Relaxed structures: amorphous Ge17Te64Se19

A learned potential made each cell by melting and quenching, and DFT then relaxed it at 0 K.

A cell of the glass, with its volume free (17 Ge, 19 Se and 64 Te atoms), relaxed in r2SCAN+rVV10:
100
Lattice="15.1824 0 0 0 15.1824 0 0 0 15.1824" pbc="T T T"
Ge 14.082 8.754 0.084
Se 1.269 2.102 0.237
Te 4.231 5.471 0.341
Se 0.561 10.418 0.299
Ge 2.416 8.952 0.429
Se 5.007 1.333 0.578
Te 4.427 10.499 0.623
Te 10.089 13.46 0.771
Se 2.353 13.598 0.957
Ge 2.836 0.71 1.389
Te 14.607 6.505 1.413
Se 12.284 9.571 1.462
Te 8.364 10.347 1.631
Te 10.281 6.271 2.12
Te 7.202 7.75 2.207
Te 8.02 3.463 2.345
Te 11.98 3.774 2.314
Te 13.864 1.404 2.454
Te 2.24 7.392 2.544
Ge 5.708 2.271 2.64
Te 12.1 12.729 2.815
Te 4.174 4.327 3.102
Te 6.86 12.129 3.155
Te 4.844 8.724 3.472
Te 13.267 8.442 3.621
Se 2.603 1.102 3.682
Te 0.375 9.918 4.136
Te 12.001 15.168 4.057
Te 0.243 2.93 4.197
Te 8.599 0.615 4.258
Te 6.881 5.107 4.404
Te 2.928 12.284 4.407
Te 0.759 14.031 4.359
Te 5.793 0.559 4.591
Te 13.085 4.547 4.763
Te 9.646 5.833 5.121
Te 9.304 8.581 5.159
Te 14.094 12.006 5.247
Te 7.731 11.594 5.683
Te 5.405 7.556 6.092
Te 9.076 14.016 6.295
Te 2.652 7.132 6.441
Te 3.706 3.291 6.813
Te 2.681 11.357 6.962
Te 14.452 6.971 7.217
Se 12.093 9.958 7.648
Se 12.494 14.046 7.672
Te 8.474 8.469 7.819
Te 10.441 2.767 8.005
Se 7.146 4.508 8.012
Te 14.907 3.065 8.054
Ge 3.05 5.324 8.422
Te 4.442 12.891 8.46
Te 14.384 9.275 8.682
Ge 11.759 12.029 8.764
Te 10.532 7.036 8.931
Te 8.295 1.187 8.986
Te 3.807 1.668 9.027
Te 5.578 6.346 9.004
Ge 9.227 4.791 9.11
Te 5.918 10.665 9.226
Te 9.216 12.174 9.16
Ge 14.55 5.328 9.302
Se 0.8 14.574 9.444
Ge 1.234 1.72 9.702
Ge 13.646 14.323 9.739
Te 3.777 8.99 9.855
Se 1.052 6.299 10.706
Se 13.221 12.138 10.668
Ge 9.263 14.459 10.816
Se 12.489 0.825 10.907
Se 12.767 5.285 10.911
Te 6.527 14.438 10.899
Ge 7.718 2.57 11.28
Te 7.673 8.199 11.275
Se 9.211 4.398 11.466
Te 5.288 3.536 11.733
Te 9.854 9.822 11.724
Se 0.692 2.645 11.842
Ge 14.369 6.451 12.28
Te 2.822 11.851 12.291
Ge 3.892 9.478 12.429
Te 6.805 12.042 12.536
Se 3.416 0.236 12.765
Se 13.616 8.606 12.921
Ge 12.751 15.078 13.107
Ge 1.234 0.898 13.348
Te 8.218 0.992 13.317
Te 2.549 7.459 13.457
Se 14.941 14.203 13.453
Te 11.34 12.899 13.573
Te 6.213 9.199 13.65
Te 6.377 5.01 13.872
Ge 3.683 13.431 14.15
Te 0.018 5.022 14.269
Te 10.287 6.334 14.407
Te 10.221 9.115 14.373
Te 12.564 2.099 14.455
Te 9.821 2.711 14.757
Te 6.241 13.401 14.812

A cell of the glass, with its volume free (17 Ge, 19 Se and 64 Te atoms), relaxed in r2SCAN+rVV10:
100
Lattice="15.1164 0 0 0 15.1164 0 0 0 15.1164" pbc="T T T"
Te 13.919 3.806 0.339
Te 11.507 5.219 0.359
Te 14.445 8.927 0.382
Te 11.205 0.057 0.507
Ge 13.488 11.42 0.454
Ge 9.673 2.171 0.594
Ge 5.911 2.401 0.629
Se 2.716 6.157 0.59
Se 7.701 0.862 0.668
Te 7.044 11.034 0.947
Te 0.377 12.951 1.207
Ge 4.88 5.433 1.354
Te 4.098 14.267 1.513
Te 13.741 1.806 2.339
Te 11.683 11.848 2.306
Te 5.662 7.679 2.364
Te 8.463 7.647 2.45
Te 1.036 9.269 2.502
Te 1.356 2.195 2.756
Te 9.945 3.666 2.754
Te 4.794 3.261 2.856
Te 11.927 8.493 2.873
Se 8.233 13.291 3.368
Te 13.104 6.065 3.686
Te 14.068 12.004 3.934
Ge 0.098 7.497 4.194
Te 8.11 2.199 4.301
Se 6.801 9.928 4.721
Te 3.854 12.774 4.676
Te 2.049 5.861 4.819
Te 13.116 14.536 4.752
Te 9.549 15.03 4.787
Te 0.107 3.922 5.138
Te 10.528 8.504 5.309
Ge 8.131 11.837 5.263
Se 3.353 8.859 5.552
Ge 4.852 10.71 5.859
Te 5.687 5.722 6.05
Te 10.518 11.11 6.093
Te 15.115 0.642 6.17
Se 14.599 8.688 6.155
Te 1.438 12.473 6.225
Te 12.097 2.824 6.611
Ge 1.485 9.865 6.656
Te 6.121 1.319 6.832
Te 7.145 13.207 7.297
Ge 5.286 3.656 7.61
Te 9.799 4.001 7.604
Te 14.245 4.517 7.753
Te 3.84 0.222 8.036
Se 8.482 7.828 8.183
Te 2.832 3.026 8.347
Te 5.846 10.949 8.305
Te 14.055 12.232 8.33
Ge 6.472 6.586 8.371
Te 1.852 5.86 8.454
Te 10.099 14.616 8.502
Ge 14.465 14.77 8.522
Te 12.024 9 8.767
Te 1.54 9.346 9.198
Se 6.603 4.468 9.445
Te 12.359 0.884 9.588
Se 4.881 7.927 9.616
Se 1.192 0.148 9.904
Te 10.97 4.982 9.987
Te 1.523 11.947 10.045
Ge 9.537 7.157 10.234
Te 10.946 11.112 10.188
Te 13.805 8.19 10.686
Te 4.87 14.496 10.699
Ge 1.671 5.422 11.036
Te 8.987 14.236 11.002
Te 5.652 1.942 11.343
Te 4.117 11.334 11.263
Te 8.492 1.748 11.478
Ge 9.643 9.318 11.503
Se 14.99 3.895 11.648
Ge 6.272 8.072 11.562
Se 7.819 6.278 11.744
Se 7.407 10.165 11.706
Te 12.83 14.035 11.713
Se 3.726 4.705 12.044
Te 1.007 1.723 12.264
Se 1.369 7.414 12.377
Te 12.262 6.778 12.513
Se 6.202 13.96 13.278
Ge 3.307 6.57 13.451
Se 12.491 11.557 13.458
Te 10.094 3.638 13.602
Se 5.068 8.143 13.623
Te 13.204 0.751 13.742
Te 1.256 13.318 13.65
Te 3.106 11.251 13.899
Te 10.651 9.115 14.01
Te 4.184 0.854 14.324
Se 6.278 4.543 14.726
Te 8.679 7.174 14.847
Te 9.421 11.715 14.752
Te 1.978 2.544 15.039
Ge 5.28 12.607 14.951

A cell of the glass, with its volume free (17 Ge, 19 Se and 64 Te atoms), relaxed in r2SCAN+rVV10:
100
Lattice="15.1992 0 0 0 15.1992 0 0 0 15.1992" pbc="T T T"
Te 8.605 12.208 0.013
Se 13 6.561 0.066
Te 3.418 5.755 0.287
Se 14.15 13.607 0.298
Te 6.865 2.454 0.443
Se 13.991 2.758 0.677
Se 0.928 5.848 0.747
Te 8.742 8.352 0.705
Ge 15.046 11.753 1.436
Te 6.72 4.977 1.663
Ge 0.552 8.011 1.709
Ge 3.249 10.565 1.741
Se 1.952 12.543 2.179
Te 11.999 13.847 2.189
Te 2.922 2.747 2.291
Ge 12.619 5.971 2.347
Te 10.293 9.671 2.629
Te 5.622 11.097 2.724
Se 10.312 5.706 2.796
Te 8.943 13.976 2.756
Te 6.21 7.985 2.86
Se 2.351 8.752 3.042
Te 13.762 3.682 3.06
Te 4.192 5.06 3.157
Te 5.088 13.871 3.306
Te 14.979 0.516 3.435
Te 13.3 11.381 3.379
Te 10.595 3.15 3.454
Te 13.906 7.886 3.592
Te 7.782 2.711 3.699
Te 8.89 11.439 4.161
Te 2.36 1.225 4.58
Te 9.207 0.549 4.903
Te 1.632 5.473 5.383
Te 6.921 8.396 5.489
Te 0.16 11.776 5.619
Ge 4.767 13.033 5.742
Te 3.742 10.669 5.859
Te 13.777 0.94 5.995
Te 5.133 1.372 6.005
Te 11.899 14.021 6.064
Ge 0.271 3.399 6.566
Se 7.003 13.015 6.635
Te 5.688 6.324 6.828
Se 9.386 5.757 6.853
Te 13.429 5.315 7.056
Te 3.018 6.951 7.282
Te 3.387 14.557 7.307
Te 13.25 12 7.401
Te 9.413 3.239 7.488
Te 2.054 11.708 7.788
Se 9.076 10.79 8.125
Te 5.819 2.955 8.203
Te 9.179 15.138 8.318
Ge 11.783 3.812 8.416
Ge 7.002 11.8 8.74
Te 1.83 3.276 8.77
Se 11.491 8.378 8.911
Ge 9.919 6.505 9.036
Te 13.135 1.739 9.091
Se 0.198 14.472 9.372
Te 15.109 6.72 9.454
Te 5.36 9.927 9.539
Te 6.875 0.826 9.654
Ge 9.546 9.455 10.018
Se 8.099 7.546 10.136
Te 11.201 0.099 10.216
Te 14.496 9.999 10.238
Ge 1.333 1.23 10.253
Se 11.09 4.991 10.42
Se 3.783 11.521 10.78
Se 3.527 0.562 10.93
Ge 13.079 7.783 10.93
Te 7.488 13.137 11.02
Te 6.762 4.32 11.502
Te 12.847 11.919 11.489
Ge 14.663 13.728 11.529
Te 1.3 7.959 11.678
Te 5.387 6.672 12.161
Te 14.3 4.228 12.282
Te 9.47 10.629 12.347
Ge 0.165 1.858 12.402
Ge 5.451 12.123 12.414
Te 10.107 2.342 12.456
Te 2.835 5.662 12.524
Se 13.572 0.314 12.682
Te 1.425 12.759 12.912
Ge 2.813 14.944 13.041
Te 5.46 2.668 13.252
Se 10.546 0.179 13.804
Te 10.656 8.524 13.798
Te 5.983 9.99 13.848
Te 8.041 14.755 14.093
Se 1.712 1.503 14.221
Te 4.776 13.823 14.348
Te 3.274 9.787 14.411
Te 10.217 4.15 14.498
Ge 12.809 4.296 14.472
Te 15.071 9.701 15.033
Te 11.434 12.509 15.014

A cell of the glass, with its volume free (17 Ge, 19 Se and 64 Te atoms), relaxed in r2SCAN+rVV10:
100
Lattice="15.0893 0 0 0 15.0893 0 0 0 15.0893" pbc="T T T"
Te 11.723 14.152 0.109
Te 9.374 12.664 0.208
Ge 13.118 5.012 0.333
Te 7.533 1.184 0.81
Se 4.892 5.899 1.012
Te 9.017 5.013 1.098
Te 12.775 2.599 1.229
Se 2.394 11.165 1.321
Se 1.334 7.732 1.531
Ge 4.657 10.431 1.642
Te 4.207 1.093 1.783
Te 12.741 6.886 2.131
Se 5.962 12.34 2.11
Te 12.974 10.762 2.298
Te 1.474 4.1 2.391
Ge 3.454 7.078 2.487
Te 7.546 3.339 2.729
Te 11.367 14.561 3.031
Te 1.739 1.499 3.109
Ge 10.547 5.731 3.11
Se 4.747 8.871 3.423
Te 8.688 14.384 3.43
Ge 1.471 11.242 3.543
Te 14.447 12.786 3.484
Te 13.51 3.451 3.797
Te 8.005 11.595 3.869
Te 5.156 14.82 4.023
Te 9.32 7.778 4.262
Te 2.809 5.484 4.433
Se 0.735 9.105 4.375
Te 12.084 9.46 4.585
Te 10.88 3.54 4.724
Te 7.117 6.103 4.692
Te 5.207 2.281 5.26
Se 3.035 11.75 5.321
Te 10.559 11.721 5.507
Ge 2.209 9.651 6.125
Te 13.903 5.941 6.165
Te 11.677 0.69 6.317
Te 1.176 14.209 6.457
Se 3.804 7.934 6.608
Te 9.209 14.356 6.647
Te 6.259 13.101 6.818
Te 8.19 2.577 6.942
Ge 7.863 5.2 7.039
Te 14.024 12.537 7.002
Ge 11.892 4.638 7.498
Te 14.81 1.273 7.555
Te 1.802 3.116 7.595
Te 7.48 9.4 7.635
Te 4.211 1.829 7.8
Te 9.938 6.443 8.049
Ge 5.211 10.779 8.173
Se 1.238 9.831 8.308
Te 11.293 11.245 8.288
Te 10.51 2.396 8.594
Te 5.854 5.405 8.71
Ge 14.497 6.346 8.674
Ge 2.725 8.008 8.745
Te 9.749 13.472 9.277
Ge 5.848 13.869 9.253
Ge 6.482 7.822 9.399
Se 1.652 6.063 9.516
Te 13.66 8.698 9.625
Se 13.236 4.654 9.665
Te 14.862 12.928 9.684
Se 3.505 13.92 9.808
Te 7.36 0.625 10.327
Se 4.397 8.71 10.286
Te 9.595 4.416 10.558
Te 6.373 11.636 10.591
Te 13.353 0.482 10.977
Se 11.561 8.083 10.986
Te 3.819 2.991 11.117
Te 12.931 11.527 11.061
Se 7.738 7.99 11.434
Te 1.376 1.506 11.487
Ge 4.158 12.608 11.713
Te 11.511 13.776 12.156
Te 9.995 2.326 12.424
Te 6.444 6.026 12.494
Te 2.365 10.839 12.452
Te 12.73 2.556 12.722
Te 7.721 14.235 12.697
Se 2.792 7.09 12.889
Ge 12.281 7.734 13.248
Te 9.651 10.917 13.201
Te 0.464 12.647 13.259
Se 11.59 5.475 13.64
Te 4.365 3.618 13.721
Se 14.446 8.67 13.715
Te 5.033 14.107 13.695
Te 7.096 3.016 13.884
Te 1.055 1.48 14.176
Se 0.126 4.863 14.227
Ge 4.842 7.282 14.157
Ge 0.987 7.042 14.381
Te 5.8 9.671 14.521
Te 10.65 8.928 14.902
Te 2.069 14.119 15.047

A cell of the glass, with its volume free (17 Ge, 19 Se and 64 Te atoms), relaxed in r2SCAN+rVV10:
100
Lattice="15.1118 0 0 0 15.1118 0 0 0 15.1118" pbc="T T T"
Te 10.283 13.979 0.325
Te 7.43 0.72 0.475
Te 10.235 9.284 0.501
Te 2.142 13.534 0.642
Te 0.725 3.739 0.657
Ge 5.509 6.245 0.799
Te 11.943 5.619 0.948
Se 3.267 6.935 1.13
Te 11.652 1.423 1.704
Ge 12.394 8.173 1.788
Se 5.939 12.443 1.939
Te 14.188 0.171 1.98
Te 3.43 0.774 1.989
Ge 14.156 5.04 2.183
Ge 5.796 14.786 2.264
Te 2.353 10.578 2.583
Te 13.669 10.903 2.582
Te 7.438 9.242 2.784
Te 6.958 6.504 2.915
Se 0.007 7.038 3.009
Te 8.852 3.559 3.136
Te 2.739 3.795 3.318
Te 10.12 11.421 3.353
Te 6.045 3.382 3.453
Ge 4.465 11.659 3.644
Te 9.681 0.923 3.796
Te 11.03 7.252 3.925
Te 14.135 13.376 3.916
Se 13.516 4.071 4.309
Te 6.653 0.426 4.756
Te 3.149 6.095 4.833
Te 5.623 9.631 4.846
Ge 13.806 6.725 5.106
Te 1.985 9.638 5.173
Te 14.06 9.819 5.214
Te 3.889 13.617 5.332
Te 10.885 9.655 5.41
Ge 0.534 3.321 5.529
Te 10.039 13.146 5.547
Te 7.28 13.133 5.983
Te 11.787 1.725 6.139
Te 5.772 4.347 6.157
Te 1.569 12.485 6.345
Te 1.16 5.697 6.721
Te 9.878 4.877 6.948
Te 2.877 1.578 7.054
Te 0.575 0.015 7.173
Te 7.519 8.402 7.336
Te 7.838 3.054 7.44
Te 13.318 12.881 7.51
Te 13.947 2.792 7.798
Te 10.244 0.503 8.094
Te 5.116 7.405 8.123
Te 0.846 9.515 8.357
Te 12.872 5.269 8.739
Te 12.204 9.041 8.748
Te 9.265 6.799 8.817
Te 10.126 10.847 9.081
Ge 13.947 10.946 9.251
Ge 12.106 14.25 9.371
Se 5.65 15.077 9.403
Ge 3.393 0.671 9.48
Te 3.213 11.906 9.733
Se 7.223 11.816 9.871
Te 0.066 5.488 10.335
Se 4.611 8.924 10.263
Se 1.977 14.057 10.343
Se 13.389 0.713 10.673
Se 10.286 3.22 10.676
Ge 5.361 13.067 10.655
Te 2.644 2.612 11.028
Te 0.432 8.644 11.1
Te 10.982 12.606 11.053
Te 6.803 9.693 11.205
Se 6.754 4.44 11.251
Se 8.05 0.366 11.687
Se 12.001 6.911 11.873
Te 14.863 11.318 11.853
Ge 8.981 4.496 12.232
Se 3.308 5.845 12.307
Ge 9.967 1.587 12.406
Ge 13.922 5.603 12.687
Te 12.095 0.077 12.821
Ge 5.548 5.371 13.018
Se 5.162 13.339 13.019
Te 9.772 6.855 13.114
Te 3.587 9.878 13.489
Ge 7.349 14.129 13.537
Te 3.141 1.747 13.593
Te 0.958 0.042 13.842
Te 13.917 3.23 13.776
Te 12.161 10.211 13.804
Ge 2.693 7.449 13.979
Se 6.484 7.363 13.988
Te 0.023 7.569 14.063
Se 9.379 3.091 14.153
Se 8.618 12.25 14.164
Te 1.225 10.911 14.501
Se 5.561 4.033 14.988
Te 12.87 12.579 15.11

A cell of the glass, with its volume free (17 Ge, 19 Se and 64 Te atoms), relaxed in r2SCAN+rVV10:
100
Lattice="15.0381 0 0 0 15.0381 0 0 0 15.0381" pbc="T T T"
Te 14.67 7.561 0.139
Te 6.943 4.271 0.416
Te 6.504 10.514 0.585
Te 6.566 1.184 0.731
Se 3.115 13.912 0.732
Te 12.203 12.277 0.825
Te 11.047 1.449 0.922
Te 0.751 4.042 0.999
Te 8.971 12.847 1.05
Se 4.087 7.185 1.325
Te 3.465 3.255 1.455
Te 14.724 11.503 1.721
Te 14.353 2.055 2.166
Te 13.407 7.831 2.582
Te 3.428 12.244 2.711
Te 12.11 5.414 2.797
Te 2.484 8.212 3.028
Te 7.459 1.257 3.462
Te 6.579 9.342 3.472
Te 3.209 1.497 3.57
Te 12.404 14.238 3.58
Te 9.642 2.869 3.696
Te 10.787 10.436 3.659
Te 8.74 5.548 3.855
Ge 14.283 12.391 4.226
Te 6.068 5.257 4.288
Te 5.327 13.633 4.341
Te 13.54 3.531 4.359
Te 2.568 5.452 4.525
Te 9.859 12.966 4.478
Ge 4.134 9.824 4.561
Te 1.278 14.144 4.616
Te 7.166 11.652 5.265
Te 9.449 8.976 5.561
Te 3.143 2.968 5.966
Te 14.988 1.097 6.205
Se 14.467 6.45 6.286
Te 12.631 14.662 6.393
Se 4.777 8.394 6.517
Se 11.029 5.452 6.638
Ge 3.054 6.823 6.739
Te 7.293 14.404 6.734
Ge 6.416 5.232 6.895
Se 0.45 10.056 7.008
Se 7.887 3.39 7.516
Se 11.256 8.803 7.45
Ge 0.91 7.777 7.616
Te 12.127 11.165 7.627
Te 3.984 11.659 7.589
Se 7.793 6.993 7.811
Ge 12.968 5.681 7.969
Ge 9.297 5.178 8.249
Te 1.721 13.488 8.302
Te 4.221 5.13 8.362
Ge 5.51 13.602 8.45
Te 10.856 1.679 8.75
Te 13.725 3.332 8.828
Te 4.079 0.656 9.109
Ge 0.918 11.145 9.133
Te 10.048 12.455 9.109
Te 1.125 4.613 9.511
Te 6.703 9.95 9.56
Te 12.183 14.308 9.777
Ge 0.282 7.11 9.887
Se 12.958 7.115 9.883
Te 0.186 0.325 10.074
Te 2.983 9.879 10.123
Te 6.379 1.801 10.2
Se 10.119 5.255 10.484
Te 13.635 11.493 10.463
Te 6.933 12.605 10.46
Ge 10.547 2.943 11.012
Te 8.526 8.889 11.387
Se 6.657 5.233 11.529
Te 1.217 8.44 11.875
Se 3.238 13.43 11.898
Te 1.583 2.925 12.188
Se 8.695 2.386 12.342
Ge 1.084 14.369 12.323
Te 12.755 2.462 12.376
Te 9.068 14.737 12.466
Ge 6.92 7.269 12.749
Se 4.697 8.088 12.748
Te 5.273 1.502 12.756
Te 14.674 12.306 13.016
Ge 5.499 4.061 13.248
Te 13.051 8.883 13.274
Te 2.993 4.944 13.44
Se 5.877 11.939 13.485
Te 9.392 11.837 13.569
Te 13.361 4.887 13.683
Se 1.204 0.998 14.017
Ge 3.623 12.393 14.005
Te 10.672 5.45 14.21
Te 10.618 8.236 14.355
Te 12.588 14.715 14.434
Se 2.46 10.348 14.61
Ge 4.448 9.054 14.911
Ge 8.922 0.244 15.011
Se 7.61 6.891 14.992
